Relaxed structures from a DFT study of the reaction MoO2Br2* + Si* → MoO2Br* + SiBr* on Si-terminated tetragonal MoSi2(112) precovered with 12.1 O per nm²

They can include metastable forms and reference structures, such as a clean host or a free molecule. Learned potentials proposed many of the starting structures, and made any amorphous part.

A slab (Mo24O15Si60), relaxed in rev-vdW-DF2 with the first 48 atoms held:
99
Lattice="12.8556 0 0 -3.222 9.6417 0 0 0 25" pbc="T T F"
Si 3.178 3.18 6
Si 9.606 3.18 6
Si -0.039 6.394 6
Si 6.389 6.394 6
Si 3.172 9.608 6
Si 9.6 9.608 6
Si 5.609 2.397 6.673
Si 12.036 2.397 6.673
Si 2.392 5.611 6.673
Si 8.82 5.611 6.673
Si -0.825 8.825 6.673
Si 5.603 8.825 6.673
Mo 1.581 1.583 7.321
Mo 8.009 1.583 7.321
Mo 4.793 4.797 7.321
Mo 11.22 4.797 7.321
Mo 1.576 8.011 7.321
Mo 8.004 8.011 7.321
Si 3.982 0.769 7.968
Si 10.41 0.769 7.968
Si 0.765 3.983 7.968
Si 7.193 3.983 7.968
Si 3.977 7.197 7.968
Si 10.404 7.197 7.968
Si 3.196 3.199 8.641
Si 9.624 3.199 8.641
Si -0.02 6.413 8.641
Si 6.407 6.413 8.641
Si 3.191 9.627 8.641
Si 9.619 9.627 8.641
Mo 5.597 2.385 9.289
Mo 12.024 2.385 9.289
Mo 2.38 5.599 9.289
Mo 8.808 5.599 9.289
Mo -0.836 8.813 9.289
Mo 5.591 8.813 9.289
Si 1.57 1.571 9.937
Si 7.997 1.571 9.937
Si 4.781 4.785 9.937
Si 11.209 4.785 9.937
Si 1.564 7.999 9.937
Si 7.992 7.999 9.937
Si 4 0.787 10.609
Si 10.428 0.787 10.609
Si 0.784 4.001 10.609
Si 7.212 4.001 10.609
Si 3.995 7.215 10.609
Si 10.423 7.215 10.609
Mo 3.184 3.189 11.198
Mo 9.598 3.173 11.216
Mo -0.022 6.423 11.202
Mo 3.196 9.621 11.201
Mo 9.643 9.61 11.223
Mo 6.387 6.424 11.289
Si 5.52 8.905 11.845
Si 5.558 2.368 11.976
Si 11.95 2.376 12.049
Si 2.359 5.541 12.011
Si -0.808 8.771 12.047
Si 8.797 5.564 12.054
Si 1.601 8.116 12.443
Si 1.54 1.73 12.514
Si -1.549 4.84 12.49
Si 4.817 4.859 12.467
Si 8.211 7.984 12.554
Si 8.111 1.597 12.653
Mo 10.443 0.671 13.142
Mo 0.752 3.993 13.144
Mo 4.062 0.79 13.234
Mo 7.19 3.949 13.159
Mo -2.376 7.142 13.256
Mo 3.843 7.283 13.268
Si 6.418 0.089 13.76
Si 6.191 8.013 13.959
O 2.171 1.26 14.058
Si 9.931 2.55 14.591
O 12.199 0.681 14.667
O 8.972 3.922 14.675
Si -2.863 8.994 14.695
O 4.059 2.554 14.848
Si 5.393 3.573 14.792
O 0.36 5.293 14.949
Si 2.052 5.264 14.879
Si 6.623 5.766 14.883
O 2.864 6.667 14.858
Si -0.19 2.347 14.978
Si 9.396 5.598 15.037
Si 2.305 2.849 15.055
O 0.76 9.413 15.134
Si -1 6.211 15.311
O 11.215 2.874 15.59
Si -0.498 8.601 15.603
O 5.434 4.922 15.786
O 7.984 6.03 15.81
O 2.655 4.255 15.998
O 1.052 2.287 16.062
O 10.636 5.455 16.14
O -1.941 9.241 16.059
O -0.248 7.23 16.425
